Relaxed surfaces of Co4N (Pm-3m)

Miller indices refer to the conventional cell with roughly a = 3.7 Å. A slab's termination, or an adsorbate's site, needn't be the most stable one. Unless it was free, the lattice is the bulk crystal's, which may come from another functional.

A (100) slab with O added as an adsorbate (48 Co, 12 N and 1 O atoms, net moment 87 μB), relaxed in r2SCAN with the first 32 atoms held:
61
Lattice="7.409 0 0 0 7.409 0 0 0 23.2812" pbc="T T F"
N 1.852 1.852 5.645
N 5.557 1.852 5.645
N 1.852 5.557 5.645
N 5.557 5.557 5.645
Co 1.852 0 5.929
Co 5.557 0 5.929
Co 0 1.852 5.929
Co 3.704 1.852 5.929
Co 1.852 3.704 5.929
Co 5.557 3.704 5.929
Co 0 5.557 5.929
Co 3.704 5.557 5.929
Co 0 0 7.595
Co 3.704 0 7.595
Co 1.852 1.852 7.592
Co 5.557 1.852 7.592
Co 0 3.704 7.595
Co 3.704 3.704 7.595
Co 1.852 5.557 7.592
Co 5.557 5.557 7.592
Co 1.852 0 9.464
Co 5.557 0 9.464
Co 0 1.852 9.464
N 1.852 1.852 9.464
Co 3.704 1.852 9.464
N 5.557 1.852 9.464
Co 1.852 3.704 9.464
Co 5.557 3.704 9.464
Co 0 5.557 9.464
N 1.852 5.557 9.464
Co 3.704 5.557 9.464
N 5.557 5.557 9.464
Co 1.903 1.852 11.326
Co 5.506 1.852 11.326
Co 0 3.72 11.314
Co 3.704 3.711 11.311
Co 1.84 5.557 11.325
Co 5.569 5.557 11.325
Co 0 7.394 11.314
Co 3.704 7.402 11.311
Co 0 1.852 13.009
Co 1.87 0.006 13.124
Co 5.539 0.006 13.124
Co 1.87 3.699 13.124
Co 5.539 3.699 13.124
N 1.833 1.852 13.212
Co 3.704 1.852 13.212
N 5.576 1.852 13.212
N 1.842 5.557 13.187
Co 3.704 5.557 13.192
N 5.567 5.557 13.187
Co 0 5.557 13.277
Co 3.704 3.767 14.918
Co 3.704 7.346 14.918
Co 0 3.74 14.959
Co 1.951 5.557 15.045
Co 5.458 5.557 15.045
Co 0 7.373 14.959
Co 2.112 1.852 15.167
Co 5.296 1.852 15.167
O 0 1.852 15.483

A (100) slab (48 Co and 12 N atoms, net moment 86.5 μB), relaxed in r2SCAN with the first 32 atoms held:
60
Lattice="7.409 0 0 0 7.409 0 0 0 23.2812" pbc="T T F"
N 1.852 1.852 5.645
N 5.557 1.852 5.645
N 1.852 5.557 5.645
N 5.557 5.557 5.645
Co 1.852 0 5.929
Co 5.557 0 5.929
Co 0 1.852 5.929
Co 3.704 1.852 5.929
Co 1.852 3.704 5.929
Co 5.557 3.704 5.929
Co 0 5.557 5.929
Co 3.704 5.557 5.929
Co 0 0 7.595
Co 3.704 0 7.595
Co 1.852 1.852 7.592
Co 5.557 1.852 7.592
Co 0 3.704 7.595
Co 3.704 3.704 7.595
Co 1.852 5.557 7.592
Co 5.557 5.557 7.592
Co 1.852 0 9.464
Co 5.557 0 9.464
Co 0 1.852 9.464
N 1.852 1.852 9.464
Co 3.704 1.852 9.464
N 5.557 1.852 9.464
Co 1.852 3.704 9.464
Co 5.557 3.704 9.464
Co 0 5.557 9.464
N 1.852 5.557 9.464
Co 3.704 5.557 9.464
N 5.557 5.557 9.464
Co 0 0 11.325
Co 3.704 0 11.314
Co 1.861 1.852 11.325
Co 5.548 1.852 11.325
Co 0 3.704 11.325
Co 3.704 3.705 11.314
Co 1.855 5.557 11.326
Co 5.554 5.557 11.326
Co 0 1.852 13.122
Co 3.704 1.852 13.145
Co 0 5.557 13.124
Co 1.865 0.004 13.174
Co 5.544 0.004 13.174
N 1.835 1.852 13.192
N 5.574 1.852 13.192
Co 1.865 3.701 13.174
Co 5.544 3.701 13.174
N 1.84 5.557 13.191
Co 3.704 5.557 13.158
N 5.569 5.557 13.191
Co 0 3.715 14.903
Co 3.704 3.729 14.94
Co 0 7.399 14.903
Co 3.704 7.384 14.94
Co 2.036 1.852 15.059
Co 5.373 1.852 15.059
Co 1.993 5.557 15.063
Co 5.416 5.557 15.063
